Relaxed structures from a DFT study of an O vacancy in amorphous In-Ga-Zn oxide (In:Ga:Zn = 2:1:1)

They can include metastable forms and reference structures, such as a clean host or a free molecule. Learned potentials proposed many of the starting structures, and made any amorphous part.

A periodic cell (Ga18In36O98Zn18, charge +2), relaxed in r2SCAN:
170
Lattice="12.9428 0 0 0 12.9428 0 0 0 12.9428" pbc="T T T"
O 9.078 4.288 0.069
O 8.822 11.696 0.109
O 10.261 1.123 0.196
O 1.781 2.611 0.167
O 6.91 8.937 0.211
O 2.378 12.538 0.445
In 12.43 9.34 0.557
In 3.598 1.34 0.814
O 12.201 3.084 0.819
O 9.935 8.708 0.788
Zn 5.459 10.167 0.753
In 1.367 6.395 0.934
Zn 6.951 7.188 0.891
Zn 8.415 9.952 0.924
In 4.899 4.962 1.097
O 3.648 9.585 1.287
O 11.218 11.264 1.394
O 6.114 11.825 1.398
Zn 2.571 11.219 1.834
Ga 0.903 2.895 1.88
Ga 8.699 4.635 1.894
In 7.068 2.066 2.009
In 10.823 2.06 2.025
O 10.723 5.257 1.995
O 12.464 7.735 1.974
Zn 9.397 12.241 2.006
O 5.42 6.874 2.051
O 0.812 10.287 2.117
O 6.726 4.221 2.191
O 1.024 4.727 2.196
O 8.28 6.456 2.197
In 10.306 7.305 2.284
O 5.069 1.711 2.35
O 9.021 2.932 2.597
O 2.376 2.039 2.723
O 3.756 4.741 2.837
O 2.285 7.11 2.791
O 8.419 10.614 2.842
Ga 12.397 11.509 2.763
O 7.839 0.319 2.889
In 4.141 8.253 3.003
Ga 6.745 11.597 3.103
Zn 12.141 4.688 3.225
O 0.37 0.034 3.264
O 10.571 0.39 3.289
O 12.415 2.729 3.369
In 0.912 8.622 3.377
O 5.51 9.892 3.436
O 3.145 12.156 3.416
Ga 2.122 5.344 3.572
In 6.399 5.832 3.646
In 4.292 3.012 3.767
Ga 2.07 0.604 3.863
O 11.663 10.452 4.076
O 10.202 7.802 4.314
O 0.189 5.811 4.441
O 2.822 9.268 4.539
In 9.61 10.081 4.517
In 8.866 0.958 4.601
O 5.109 7.221 4.693
In 12.164 1.043 4.801
In 4.184 11.025 4.847
O 6.113 12.121 4.8
Zn 6.234 8.782 4.939
O 5.426 4.446 5.057
O 7.93 5.476 5.074
O 7.27 2.268 5.184
O 2.398 4.494 5.19
Zn 11.776 7.192 5.225
O 0.248 8.583 5.301
O 4.102 1.796 5.395
O 1.303 1.273 5.477
Zn 8.727 7.183 5.504
O 7.997 9.169 5.495
Zn 5.851 0.96 5.562
O 8.885 11.968 5.585
O 10.426 1.783 5.719
Ga 12.455 10.304 5.845
Ga 7.065 3.984 5.876
O 12.333 12.223 6.133
Ga 0.892 5.545 6.205
In 4.21 5.88 6.199
Ga 2.107 8.726 6.243
O 5.396 9.942 6.332
O 3.215 12.157 6.326
O 2.276 6.839 6.375
In 2.539 2.761 6.503
O 10.751 9.851 6.51
Zn 1.315 12.356 6.509
In 7.164 11.055 6.691
O 12.274 6.386 6.865
O 1.134 10.285 6.863
Zn 10.276 11.816 6.976
O 8.872 7.454 7.405
Ga 10.016 1.834 7.505
O 5.373 7.054 7.529
O 6.039 12.902 7.451
O 1.011 4.182 7.553
O 3.776 4.268 7.59
O 6.868 4.41 7.683
Ga 4.129 12.874 7.739
Ga 5.009 8.879 7.846
O 3.189 8.954 7.812
Ga 9.619 9.061 7.83
O 8.213 1.891 7.982
O 2.979 1.417 8.1
O 8.776 10.696 8.097
O 10.465 3.43 8.221
O 10.435 0.242 8.262
In 7.232 6.537 8.313
Zn 12.55 7.542 8.271
Zn 5.261 3.585 8.633
Zn 8.515 3.694 8.809
Zn 2.406 4.932 8.786
Ga 7.035 0.818 8.891
O 0.07 1.721 8.851
O 6.359 9.476 8.862
In 12.307 3.828 9.011
O 10.892 8.46 9.042
In 2.104 10.305 8.954
O 3.847 11.602 8.995
O 0.352 11.405 9.281
O 5.612 1.843 9.449
O 8.807 5.533 9.381
In 12.005 0.035 9.511
Ga 1.811 1.603 9.5
O 0.74 8.559 9.5
O 12.245 5.885 9.609
Zn 10.396 6.516 9.62
Zn 8.787 11.18 10.025
In 12.127 9.908 10.234
O 2.49 5.957 10.336
O 6.656 6.889 10.3
O 7.649 12.756 10.328
O 1.456 3.267 10.371
O 4.683 4.248 10.467
O 10.68 11.503 10.492
O 7.776 3.353 10.71
O 2.294 0.441 10.796
In 0.653 6.927 10.901
In 6.516 9.07 10.894
O 8.675 9.338 10.915
In 4.704 6.284 11.031
In 4.11 12.145 10.954
O 11.193 3.378 11.134
O 4.497 8.3 11.204
O 2.474 10.725 11.163
In 5.833 2.555 11.447
In 7.958 5.439 11.356
O 12.62 0.436 11.58
O 9.826 6.484 11.703
O 11.693 8.461 11.691
O 5.648 10.9 11.741
In 2.801 4.074 11.775
In 0.004 2.443 11.912
Ga 9.849 8.328 11.887
Ga 1.275 12.181 11.878
In 9.191 2.43 11.96
O 4.967 0.662 12.144
O 12.854 10.897 12.157
In 3.022 9.1 12.295
O 0.155 5.518 12.405
In 10.941 12.177 12.467
In 6.932 12.539 12.459
O 6.279 5.74 12.606
In 11.135 4.939 12.724
O 1.276 8.113 12.652
O 7.353 1.709 12.876
O 4.436 3.198 12.935
O 3.248 5.8 12.922

A periodic cell (Ga18In36O98Zn18, charge +2), relaxed in r2SCAN:
170
Lattice="12.9428 0 0 0 12.9428 0 0 0 12.9428" pbc="T T T"
O 3.238 5.785 0.036
O 8.81 11.675 0.112
O 10.246 1.09 0.232
O 1.77 2.635 0.221
O 9.103 4.132 0.158
O 6.941 8.885 0.236
O 2.355 12.542 0.48
In 12.379 9.272 0.567
Zn 5.463 10.109 0.726
In 3.578 1.344 0.823
O 10.039 8.764 0.799
O 12.195 3.079 0.862
Zn 6.978 7.12 0.899
Zn 8.448 9.922 0.922
In 1.315 6.349 0.962
In 4.916 4.923 1.106
O 3.645 9.545 1.287
O 11.192 11.294 1.423
O 6.074 11.777 1.399
Zn 2.586 11.195 1.834
Ga 0.882 2.904 1.939
In 7.059 2.049 1.989
In 10.802 2.063 2.037
Ga 8.715 4.59 1.952
O 12.468 7.668 1.99
Zn 9.389 12.232 2.025
O 10.7 5.207 2.079
O 5.431 6.849 2.069
O 0.802 10.267 2.102
O 6.729 4.183 2.232
O 8.272 6.416 2.241
O 0.994 4.736 2.319
In 10.285 7.269 2.257
O 5.066 1.675 2.36
O 2.383 2.046 2.746
O 9.002 2.882 2.71
Ga 12.413 11.501 2.749
O 3.807 4.676 2.843
O 2.295 7.069 2.84
O 8.382 10.599 2.842
O 7.806 0.301 2.887
In 4.147 8.23 3.005
Ga 6.711 11.591 3.102
O 0.36 0.045 3.248
O 10.549 0.404 3.312
Zn 12.092 4.655 3.347
In 0.926 8.605 3.348
O 12.403 2.705 3.399
O 5.475 9.87 3.491
O 3.108 12.121 3.459
Ga 2.222 5.303 3.583
In 6.384 5.806 3.674
Ga 2.05 0.6 3.847
In 4.33 2.958 3.808
O 11.635 10.544 4.098
O 10.155 7.842 4.286
In 9.597 10.078 4.49
In 8.857 1.036 4.563
O 2.787 9.247 4.616
O 12.923 5.755 4.657
O 5.058 7.198 4.712
In 12.148 1.013 4.796
O 6.064 12.122 4.806
In 4.148 10.991 4.886
Zn 6.207 8.747 4.984
O 5.424 4.418 5.1
O 7.916 5.495 5.117
O 2.471 4.546 5.216
O 0.181 8.603 5.206
O 7.262 2.283 5.251
Zn 11.699 7.237 5.261
O 1.3 1.354 5.444
O 4.079 1.751 5.446
Zn 8.714 7.202 5.508
O 7.981 9.155 5.525
O 8.85 12.01 5.546
Zn 5.858 0.969 5.611
O 10.432 1.757 5.74
Ga 12.455 10.322 5.845
Ga 7.061 4.008 5.943
In 4.151 5.831 6.219
O 12.528 12.196 6.167
Ga 2.097 8.669 6.296
Ga 0.709 5.623 6.368
O 5.414 9.949 6.386
In 2.524 2.803 6.518
O 2.177 6.809 6.523
O 10.697 9.959 6.46
O 3.121 11.969 6.456
In 7.163 11.104 6.598
Zn 1.369 12.66 6.634
Zn 10.168 11.849 6.986
O 12.153 6.654 7.075
O 0.831 9.799 7.193
O 9.057 7.444 7.427
Ga 10.003 1.863 7.518
O 5.373 6.981 7.502
O 6.016 12.901 7.465
O 0.948 4.2 7.574
O 3.735 4.228 7.651
O 6.891 4.458 7.741
Ga 5.037 8.806 7.84
O 3.233 8.983 7.811
Ga 9.64 9.154 7.824
Ga 4.121 12.797 7.774
O 2.824 1.262 8.03
O 8.217 1.916 8.031
Zn 12.785 8.189 8.039
O 8.702 10.733 8.101
O 10.465 0.257 8.234
O 10.466 3.479 8.189
In 7.268 6.695 8.392
Zn 5.295 3.641 8.668
Zn 10.588 6.454 8.72
O 0.059 1.684 8.847
Zn 8.536 3.785 8.824
Zn 2.352 4.952 8.812
O 6.513 9.076 8.845
Ga 7.028 0.835 8.91
O 11.022 8.657 8.938
In 2.151 10.28 9.035
In 12.282 3.75 9.132
O 3.928 11.541 9.065
O 8.916 5.649 9.386
O 0.438 11.451 9.393
In 11.996 0.011 9.528
Ga 1.791 1.552 9.532
O 5.59 1.852 9.454
O 12.139 5.751 9.679
O 0.848 8.599 9.693
Zn 8.782 11.164 10.059
In 12.159 9.924 10.304
O 7.651 12.758 10.337
O 1.43 3.206 10.402
O 2.423 5.914 10.399
O 6.671 6.808 10.388
O 4.664 4.239 10.49
O 10.677 11.512 10.507
O 7.797 3.372 10.709
O 2.321 0.423 10.834
In 0.497 6.871 10.877
In 6.552 8.996 10.94
O 8.706 9.299 10.918
In 4.123 12.112 11.023
In 4.715 6.246 11.095
O 11.173 3.268 11.163
O 4.505 8.268 11.24
O 2.505 10.705 11.247
In 8.027 5.427 11.369
In 5.827 2.555 11.455
O 12.631 0.404 11.608
O 11.693 8.37 11.657
O 5.705 10.854 11.723
In 2.762 4.086 11.789
In 9.192 2.372 11.942
Ga 9.861 8.245 11.879
Ga 1.272 12.148 11.893
In 0.005 2.404 11.979
O 4.977 0.64 12.175
O 9.674 6.457 12.155
O 12.835 10.859 12.207
In 2.967 8.998 12.306
O 0.127 5.447 12.434
In 10.937 12.164 12.491
In 6.931 12.516 12.477
O 6.301 5.665 12.639
O 1.221 8.057 12.693
In 11.097 4.9 12.751
O 7.344 1.688 12.863
O 4.416 3.177 12.933

A periodic cell (Ga18In36O98Zn18, charge +2), relaxed in HSE06:
170
Lattice="12.9428 0 0 0 12.9428 0 0 0 12.9428" pbc="T T T"
O 3.239 5.756 0.038
O 8.802 11.69 0.118
O 10.248 1.101 0.224
O 1.772 2.643 0.2
O 9.115 4.146 0.157
O 6.938 8.887 0.255
O 2.37 12.544 0.472
In 12.393 9.264 0.562
Zn 5.463 10.113 0.744
In 3.583 1.35 0.809
O 10.024 8.748 0.816
O 12.204 3.065 0.854
Zn 6.971 7.12 0.915
Zn 8.448 9.934 0.929
In 1.327 6.34 0.952
In 4.921 4.911 1.103
O 3.64 9.54 1.29
O 11.188 11.303 1.415
O 6.086 11.781 1.403
Zn 2.579 11.196 1.833
Ga 0.884 2.91 1.919
Ga 8.721 4.6 1.946
In 7.061 2.059 1.978
In 10.804 2.072 2.03
O 12.471 7.687 1.99
Zn 9.383 12.248 2.026
O 10.712 5.22 2.071
O 5.424 6.832 2.079
O 0.792 10.264 2.112
O 6.731 4.185 2.227
O 8.283 6.414 2.241
O 5.067 1.698 2.342
O 1.004 4.737 2.312
In 10.292 7.269 2.267
O 2.377 2.035 2.713
O 9.006 2.893 2.683
Ga 12.397 11.49 2.748
O 3.807 4.658 2.83
O 2.3 7.065 2.832
O 7.798 0.33 2.901
O 8.383 10.623 2.854
In 4.152 8.22 3.009
Ga 6.723 11.618 3.104
O 0.337 0.042 3.232
O 10.536 0.43 3.307
Zn 12.102 4.651 3.346
In 0.941 8.598 3.337
O 12.4 2.702 3.386
O 5.455 9.865 3.49
O 3.084 12.117 3.466
Ga 2.232 5.299 3.575
In 6.378 5.794 3.672
Ga 2.023 0.6 3.81
In 4.331 2.955 3.799
O 11.6 10.569 4.105
O 10.16 7.839 4.285
In 9.588 10.079 4.495
In 8.862 1.04 4.57
O 2.796 9.239 4.619
O 12.931 5.75 4.66
O 5.065 7.188 4.705
In 12.149 1.013 4.784
O 6.056 12.119 4.801
In 4.147 10.989 4.872
Zn 6.194 8.756 4.983
O 5.429 4.419 5.09
O 7.906 5.498 5.106
O 2.491 4.551 5.206
O 0.18 8.635 5.177
O 7.283 2.28 5.277
Zn 11.724 7.248 5.251
O 1.31 1.374 5.41
O 4.099 1.784 5.448
Zn 8.72 7.2 5.507
O 7.98 9.16 5.508
Zn 5.863 0.972 5.618
O 8.829 12.017 5.553
O 10.441 1.732 5.747
Ga 12.453 10.336 5.838
Ga 7.063 4.014 5.935
O 12.578 12.199 6.127
In 4.157 5.831 6.213
Ga 2.104 8.673 6.296
Ga 0.711 5.635 6.372
O 5.421 9.952 6.395
O 3.146 11.971 6.436
In 2.536 2.813 6.503
O 2.187 6.814 6.508
O 10.698 9.97 6.468
In 7.155 11.107 6.585
Zn 1.404 12.692 6.6
Zn 10.131 11.84 6.999
O 12.168 6.667 7.068
O 0.828 9.782 7.189
O 9.024 7.456 7.429
Ga 10.018 1.846 7.527
O 5.383 6.984 7.484
O 6.008 12.899 7.474
O 0.949 4.202 7.565
O 3.737 4.231 7.643
O 6.9 4.452 7.733
Ga 5.034 8.802 7.841
O 3.231 8.991 7.819
Ga 9.634 9.151 7.815
Ga 4.115 12.783 7.773
O 2.8 1.25 8.01
Zn 12.771 8.204 8.04
O 8.242 1.888 8.063
O 8.68 10.719 8.097
O 10.512 0.244 8.223
O 10.474 3.462 8.194
In 7.258 6.7 8.403
Zn 5.301 3.653 8.669
Zn 8.54 3.777 8.825
Zn 2.353 4.933 8.816
Zn 10.581 6.468 8.759
Ga 7.025 0.827 8.919
O 0.045 1.689 8.897
O 11.003 8.654 8.944
O 6.481 9.056 8.881
In 2.133 10.268 9.044
In 12.278 3.751 9.128
O 3.89 11.552 9.074
O 8.903 5.651 9.38
O 0.417 11.42 9.397
Ga 1.791 1.547 9.53
O 5.608 1.867 9.461
In 12.007 12.938 9.545
O 12.155 5.746 9.67
O 0.83 8.592 9.705
Zn 8.778 11.151 10.066
In 12.149 9.916 10.319
O 7.626 12.734 10.336
O 1.459 3.198 10.402
O 2.421 5.904 10.403
O 6.666 6.796 10.393
O 4.671 4.246 10.496
O 10.677 11.513 10.524
O 7.808 3.378 10.729
O 2.307 0.399 10.819
In 0.514 6.857 10.871
In 6.538 8.991 10.963
O 8.687 9.297 10.95
In 4.111 12.098 11.029
In 4.727 6.236 11.118
O 11.188 3.279 11.176
O 4.512 8.242 11.292
O 2.505 10.691 11.253
In 8.026 5.431 11.363
In 5.833 2.548 11.452
O 12.631 0.402 11.619
O 11.678 8.389 11.673
O 5.69 10.851 11.733
In 2.779 4.076 11.781
Ga 9.851 8.245 11.901
Ga 1.272 12.143 11.902
In 0.008 2.401 11.97
In 9.19 2.39 11.966
O 9.678 6.452 12.125
O 4.971 0.634 12.16
O 12.837 10.858 12.216
In 2.969 8.998 12.315
O 0.108 5.479 12.443
In 10.932 12.172 12.498
In 6.921 12.511 12.474
O 6.306 5.663 12.645
In 11.098 4.907 12.746
O 1.234 8.046 12.693
O 7.339 1.684 12.86
O 4.428 3.171 12.919

A periodic cell (Ga18In36O98Zn18, charge +2), relaxed in r2SCAN:
170
Lattice="12.9428 0 0 0 12.9428 0 0 0 12.9428" pbc="T T T"
O 4.409 3.179 0.021
O 3.23 5.781 0.024
O 8.816 11.685 0.12
O 10.258 1.107 0.206
O 1.761 2.592 0.204
O 9.078 4.168 0.153
O 6.934 8.904 0.248
O 2.365 12.52 0.463
In 12.387 9.304 0.563
In 3.581 1.326 0.84
O 10.032 8.758 0.793
Zn 5.467 10.133 0.755
O 12.188 3.079 0.851
Zn 6.948 7.143 0.915
Zn 8.45 9.932 0.921
In 1.333 6.379 0.962
In 4.881 4.934 1.143
O 3.656 9.567 1.306
O 11.214 11.301 1.413
O 6.098 11.798 1.408
Ga 0.893 2.883 1.919
Zn 2.582 11.205 1.854
In 7.056 2.05 2.01
In 10.806 2.058 2.035
Ga 8.699 4.6 1.956
O 12.466 7.702 1.992
Zn 9.403 12.234 2.027
O 10.701 5.226 2.059
O 5.415 6.858 2.084
O 0.811 10.274 2.104
O 6.719 4.194 2.247
O 1.011 4.717 2.238
O 8.273 6.432 2.232
In 10.29 7.284 2.265
O 5.062 1.692 2.373
O 9.008 2.893 2.692
O 2.377 2.032 2.755
O 2.279 7.099 2.823
O 8.415 10.595 2.848
Ga 12.418 11.509 2.759
O 7.831 0.305 2.894
O 3.747 4.725 2.881
In 4.145 8.245 3.031
Ga 6.741 11.588 3.109
O 0.38 0.028 3.291
O 10.569 0.401 3.311
Zn 12.124 4.67 3.272
O 12.414 2.716 3.392
In 0.911 8.625 3.379
O 3.143 12.14 3.446
O 5.519 9.885 3.487
Ga 2.115 5.337 3.605
In 6.397 5.826 3.683
In 4.304 2.996 3.797
Ga 2.076 0.597 3.894
O 11.681 10.45 4.068
O 10.197 7.798 4.306
O 0.166 5.789 4.494
In 9.621 10.064 4.503
In 8.869 1.025 4.58
O 2.826 9.265 4.566
O 5.102 7.223 4.724
In 12.161 1.043 4.816
O 6.113 12.133 4.814
In 4.187 11.017 4.883
Zn 6.247 8.77 4.986
O 5.422 4.439 5.093
O 7.931 5.479 5.112
O 7.265 2.284 5.241
O 2.401 4.515 5.236
Zn 11.775 7.198 5.215
O 0.246 8.583 5.304
O 4.088 1.784 5.425
O 1.304 1.268 5.506
Zn 8.752 7.165 5.538
O 8.026 9.136 5.54
O 8.898 11.997 5.549
Zn 5.851 0.978 5.598
O 10.429 1.792 5.746
Ga 12.457 10.31 5.84
Ga 7.057 4.004 5.938
O 12.335 12.225 6.149
In 4.177 5.856 6.215
Ga 0.857 5.548 6.255
Ga 2.107 8.728 6.262
O 2.239 6.844 6.449
O 5.438 9.962 6.386
O 3.214 12.132 6.372
In 2.529 2.759 6.539
O 10.729 9.904 6.471
Zn 1.315 12.362 6.544
In 7.192 11.127 6.616
O 12.231 6.437 6.902
O 1.117 10.269 6.891
Zn 10.289 11.878 6.938
Ga 10.005 1.876 7.529
O 5.351 7.015 7.52
O 8.998 7.412 7.467
O 6.042 12.918 7.471
O 0.988 4.187 7.588
O 3.755 4.256 7.631
O 6.866 4.459 7.735
Ga 5.025 8.844 7.849
O 3.213 8.981 7.816
Ga 9.62 9.124 7.793
Ga 4.134 12.866 7.777
O 8.211 1.928 8.025
O 2.961 1.392 8.127
O 8.733 10.722 8.088
O 10.453 3.487 8.229
Zn 12.67 7.628 8.245
O 10.421 0.267 8.267
In 7.208 6.678 8.405
Zn 5.27 3.618 8.67
Zn 8.493 3.755 8.837
Zn 2.395 4.948 8.819
Ga 7.039 0.836 8.917
O 0.059 1.708 8.855
O 6.484 9.126 8.87
Zn 10.397 6.51 9.048
O 10.953 8.541 8.954
In 2.122 10.31 8.979
O 3.898 11.574 9.03
In 12.296 3.814 9.08
O 0.367 11.412 9.306
O 8.808 5.599 9.44
In 11.992 0.025 9.514
Ga 1.792 1.584 9.528
O 5.611 1.856 9.473
O 0.785 8.571 9.539
O 12.186 5.898 9.577
Zn 8.78 11.159 10.031
In 12.126 9.903 10.237
O 7.651 12.749 10.341
O 1.414 3.237 10.411
O 2.423 5.94 10.39
O 6.637 6.82 10.408
O 4.636 4.235 10.502
O 10.671 11.495 10.49
O 7.771 3.365 10.734
O 2.286 0.415 10.813
In 0.551 6.914 10.928
O 8.695 9.306 10.932
In 6.533 9.009 10.954
In 4.104 12.124 10.996
O 11.185 3.347 11.147
In 4.681 6.254 11.112
O 2.474 10.706 11.193
O 4.494 8.277 11.259
In 7.977 5.422 11.423
In 5.812 2.555 11.473
O 12.613 0.408 11.593
O 11.705 8.392 11.65
O 5.672 10.867 11.736
In 2.76 4.066 11.807
Ga 9.864 8.261 11.882
Ga 1.26 12.154 11.894
In 9.177 2.389 11.956
In 12.924 2.413 11.954
O 9.71 6.455 12.045
O 4.959 0.643 12.171
O 12.83 10.861 12.167
In 2.991 9.065 12.323
O 0.119 5.489 12.434
In 10.927 12.162 12.472
In 6.927 12.52 12.472
O 6.266 5.678 12.668
O 1.245 8.091 12.679
In 11.095 4.914 12.759
O 7.336 1.686 12.882

A periodic cell (Ga18In36O98Zn18, charge +2), relaxed in HSE06:
170
Lattice="12.9428 0 0 0 12.9428 0 0 0 12.9428" pbc="T T T"
O 4.445 3.182 0.008
O 3.244 5.757 0.007
O 9.083 4.294 0.083
O 8.809 11.706 0.138
O 10.258 1.124 0.207
O 1.779 2.604 0.17
O 6.893 8.93 0.257
O 2.39 12.533 0.464
In 12.446 9.33 0.573
In 3.601 1.335 0.824
O 12.207 3.062 0.832
O 9.892 8.68 0.83
Zn 5.448 10.166 0.791
In 1.379 6.374 0.945
Zn 6.936 7.176 0.927
Zn 8.402 9.957 0.954
In 4.898 4.942 1.122
O 3.637 9.57 1.311
O 11.214 11.26 1.403
O 6.119 11.824 1.423
Ga 0.902 2.889 1.881
Ga 8.694 4.634 1.904
Zn 2.566 11.211 1.859
In 7.059 2.064 2.018
In 10.821 2.06 2.036
O 10.729 5.26 2.001
O 12.455 7.752 1.996
Zn 9.382 12.252 2.026
O 5.406 6.848 2.083
O 0.802 10.277 2.145
O 6.718 4.209 2.212
O 1.027 4.716 2.209
O 8.279 6.439 2.225
In 10.304 7.294 2.308
O 5.063 1.719 2.36
O 9.018 2.931 2.583
O 2.365 2.02 2.718
O 2.285 7.095 2.801
Ga 12.38 11.488 2.779
O 7.823 0.341 2.925
O 3.745 4.714 2.854
O 8.413 10.634 2.873
In 4.144 8.239 3.031
Ga 6.746 11.612 3.126
Zn 12.145 4.674 3.238
O 0.344 0.02 3.273
O 10.551 0.408 3.301
O 12.406 2.716 3.377
In 0.927 8.607 3.379
O 5.491 9.889 3.461
O 3.118 12.142 3.452
Ga 2.116 5.329 3.591
In 6.392 5.814 3.667
In 4.289 3 3.783
Ga 2.039 0.596 3.854
O 11.628 10.46 4.098
O 10.207 7.783 4.33
O 0.197 5.794 4.457
In 9.6 10.076 4.534
In 8.869 0.961 4.623
O 2.833 9.256 4.556
O 5.118 7.21 4.708
In 12.159 1.033 4.808
O 6.105 12.117 4.82
In 4.184 11.018 4.863
Zn 6.222 8.787 4.966
O 5.423 4.443 5.073
O 7.919 5.471 5.085
O 7.287 2.264 5.237
O 2.388 4.483 5.211
Zn 11.801 7.189 5.229
O 0.253 8.597 5.286
O 4.115 1.817 5.421
O 1.305 1.27 5.473
Zn 8.733 7.172 5.523
O 7.997 9.17 5.494
Zn 5.855 0.962 5.596
O 8.876 11.971 5.602
O 10.431 1.752 5.747
Ga 7.062 3.988 5.894
Ga 12.448 10.3 5.854
O 12.354 12.213 6.118
Ga 0.906 5.541 6.224
In 4.217 5.878 6.221
Ga 2.111 8.724 6.254
O 3.227 12.142 6.341
O 2.29 6.838 6.372
O 5.409 9.948 6.37
In 2.545 2.754 6.514
O 10.747 9.853 6.534
Zn 1.328 12.341 6.494
In 7.168 11.067 6.678
O 12.304 6.399 6.877
O 1.126 10.266 6.88
Zn 10.264 11.802 6.994
O 8.836 7.462 7.423
Ga 10.028 1.814 7.535
O 5.38 7.051 7.535
O 6.028 12.898 7.48
O 1.006 4.173 7.574
O 3.777 4.264 7.602
O 6.877 4.408 7.7
O 3.183 8.958 7.832
Ga 9.606 9.055 7.843
Ga 4.119 12.857 7.763
Ga 5.004 8.871 7.873
O 8.238 1.863 8.042
O 2.958 1.401 8.108
O 8.746 10.681 8.107
O 10.476 3.414 8.237
O 10.483 0.224 8.269
In 7.222 6.536 8.348
Zn 12.523 7.534 8.31
Zn 5.267 3.593 8.655
Zn 8.523 3.688 8.832
Zn 2.408 4.897 8.817
Ga 7.03 0.806 8.922
O 0.057 1.721 8.929
O 6.323 9.431 8.935
In 12.303 3.823 9.023
In 2.086 10.29 8.976
O 3.813 11.605 9.027
O 10.87 8.459 9.067
O 0.33 11.37 9.304
O 8.797 5.532 9.405
Ga 1.813 1.592 9.525
O 5.624 1.851 9.474
O 0.725 8.543 9.547
In 12.015 0.013 9.552
O 12.244 5.872 9.634
Zn 10.39 6.511 9.674
Zn 8.776 11.156 10.048
O 6.641 6.86 10.331
In 12.116 9.894 10.272
O 1.487 3.253 10.394
O 2.499 5.939 10.362
O 7.624 12.729 10.351
O 4.686 4.241 10.498
O 10.677 11.497 10.529
O 7.783 3.346 10.749
O 2.28 0.413 10.808
In 0.679 6.897 10.913
In 6.493 9.051 10.949
O 8.643 9.334 10.971
In 4.096 12.123 10.982
In 4.707 6.262 11.076
O 11.207 3.383 11.167
O 2.473 10.705 11.19
O 4.499 8.261 11.294
In 7.95 5.43 11.374
In 5.834 2.54 11.464
O 12.615 0.428 11.613
O 9.812 6.485 11.724
O 11.659 8.489 11.736
In 2.82 4.046 11.796
O 5.628 10.892 11.775
In 0.003 2.434 11.921
Ga 9.825 8.327 11.934
Ga 1.274 12.172 11.911
In 9.178 2.434 12.006
O 4.958 0.65 12.15
O 12.859 10.892 12.187
In 3.012 9.093 12.326
O 0.135 5.541 12.434
In 10.932 12.174 12.493
In 6.918 12.525 12.476
O 6.282 5.722 12.637
In 11.134 4.936 12.739
O 1.281 8.089 12.669
O 7.341 1.696 12.896
